Relaxed structures: AgAlO2

The amount of Y in AgAlO2 was varied, by putting it in place of one Ag atom in cells of 28 and 16 atoms. In each cell the atoms and the lattice relaxed.

AgAlO2 (R-3m), relaxed in vdW-DF3-opt2 (Quantum ESPRESSO):
{"group": "R-3m", "cell": {"a": 2.897, "c": 18.402}, "sites": [["Ag", "3a", 0, 0, 0], ["Al", "3b", 0, 0, 0.5], ["O", "6c", 0, 0, 0.1146]]}

AgAlO2 (R-3m), relaxed in r2SCAN+D3(BJ)-ATM (our DFT code):
{"group": "R-3m", "cell": {"a": 2.872, "c": 18.359}, "sites": [["Ag", "3a", 0, 0, 0], ["Al", "3b", 0, 0, 0.5], ["O", "6c", 0, 0, 0.1147]]}

Y substituting for Ag in AgAlO2 (R-3m), 14.3% Y, relaxed in r2SCAN (our DFT code):
{"group": "R-3", "cell": {"a": 7.652, "c": 18.805}, "sites": [["Ag", "18f", 0.0427, 0.2329, 0.6667], ["Al", "3b", 0, 0, 0.5], ["Al", "18f", 0.0479, 0.2394, 0.168], ["O", "6c", 0, 0, 0.1154], ["O", "18f", 0.0473, 0.2379, 0.7826], ["O", "18f", 0.0475, 0.2378, 0.551], ["Y", "3a", 0, 0, 0]]}

Y substituting for Ag in AgAlO2 (R-3m), 14.3% Y, relaxed in PBEsol (our DFT code):
{"group": "R-3", "cell": {"a": 7.655, "c": 18.692}, "sites": [["Ag", "18f", 0.0431, 0.81, 0.6666], ["Al", "3b", 0, 0, 0.5], ["Al", "18f", 0.0479, 0.8087, 0.1682], ["O", "6c", 0, 0, 0.1155], ["O", "18f", 0.0476, 0.8091, 0.7819], ["O", "18f", 0.0476, 0.8097, 0.5514], ["Y", "3a", 0, 0, 0]]}

Y substituting for Ag in AgAlO2 (R-3m), 14.3% Y, relaxed in vdW-DF3-opt2 (Quantum ESPRESSO):
{"group": "R-3", "cell": {"a": 7.694, "c": 18.818}, "sites": [["Ag", "18f", 0.0433, 0.2334, 0.6667], ["Al", "3b", 0, 0, 0.5], ["Al", "18f", 0.0479, 0.2393, 0.1681], ["O", "6c", 0, 0, 0.1153], ["O", "18f", 0.0475, 0.2382, 0.7823], ["O", "18f", 0.0477, 0.238, 0.5512], ["Y", "3a", 0, 0, 0]]}

Y substituting for Ag in AgAlO2 (R-3m), 14.3% Y, relaxed in r2SCAN+D3(BJ)-ATM (our DFT code):
{"group": "R-3", "cell": {"a": 7.631, "c": 18.768}, "sites": [["Ag", "18f", 0.0427, 0.8098, 0.6667], ["Al", "3b", 0, 0, 0.5], ["Al", "18f", 0.0479, 0.8085, 0.168], ["O", "6c", 0, 0, 0.1154], ["O", "18f", 0.0474, 0.8094, 0.7825], ["O", "18f", 0.0476, 0.8098, 0.551], ["Y", "3a", 0, 0, 0]]}

Y substituting for Ag in AgAlO2 (R-3m), 14.3% Y, relaxed in HSE06 (VASP):
{"group": "R-3", "cell": {"a": 7.683, "c": 18.7}, "sites": [["Ag", "18f", 0.0446, 0.2343, 0.6668], ["Al", "3b", 0, 0, 0.5], ["Al", "18f", 0.048, 0.2397, 0.168], ["O", "6c", 0, 0, 0.1152], ["O", "18f", 0.047, 0.2372, 0.7825], ["O", "18f", 0.047, 0.2372, 0.5512], ["Y", "3a", 0, 0, 0]]}

Y substituting for Ag in AgAlO2 (R-3m), 25% Y, relaxed in r2SCAN (our DFT code):
{"group": "R-3m", "cell": {"a": 5.808, "c": 18.99}, "sites": [["Ag", "9e", 0, 0.5, 0], ["Al", "3b", 0, 0, 0.5], ["Al", "9d", 0, 0.5, 0.5], ["O", "6c", 0, 0, 0.1149], ["O", "18h", 0.0008, 0.5004, 0.8832], ["Y", "3a", 0, 0, 0]]}

Y substituting for Ag in AgAlO2 (R-3m), 25% Y, relaxed in PBEsol (our DFT code):
{"group": "R-3m", "cell": {"a": 5.809, "c": 18.872}, "sites": [["Ag", "9e", 0, 0.5, 0], ["Al", "3b", 0, 0, 0.5], ["Al", "9d", 0, 0.5, 0.5], ["O", "6c", 0, 0, 0.115], ["O", "18h", 0.0003, 0.5002, 0.8839], ["Y", "3a", 0, 0, 0]]}

Y substituting for Ag in AgAlO2 (R-3m), 25% Y, relaxed in vdW-DF3-opt2 (Quantum ESPRESSO):
{"group": "R-3m", "cell": {"a": 5.837, "c": 19.008}, "sites": [["Ag", "9e", 0, 0.5, 0], ["Al", "3b", 0, 0, 0.5], ["Al", "9d", 0, 0.5, 0.5], ["O", "6c", 0, 0, 0.1147], ["O", "18h", 0.0007, 0.5003, 0.8835], ["Y", "3a", 0, 0, 0]]}

Y substituting for Ag in AgAlO2 (R-3m), 25% Y, relaxed in r2SCAN+D3(BJ)-ATM (our DFT code):
{"group": "R-3m", "cell": {"a": 5.792, "c": 18.95}, "sites": [["Ag", "9e", 0, 0.5, 0], ["Al", "3b", 0, 0, 0.5], ["Al", "9d", 0, 0.5, 0.5], ["O", "6c", 0, 0, 0.115], ["O", "18h", 0.0007, 0.5004, 0.8833], ["Y", "3a", 0, 0, 0]]}

Y substituting for Ag in AgAlO2 (R-3m), 25% Y, relaxed in HSE06 (VASP):
{"group": "R-3m", "cell": {"a": 5.819, "c": 18.957}, "sites": [["Ag", "9e", 0, 0.5, 0], ["Al", "3b", 0, 0, 0.5], ["Al", "9d", 0, 0.5, 0.5], ["O", "6c", 0, 0, 0.1143], ["O", "18h", 0.0014, 0.5007, 0.8831], ["Y", "3a", 0, 0, 0]]}
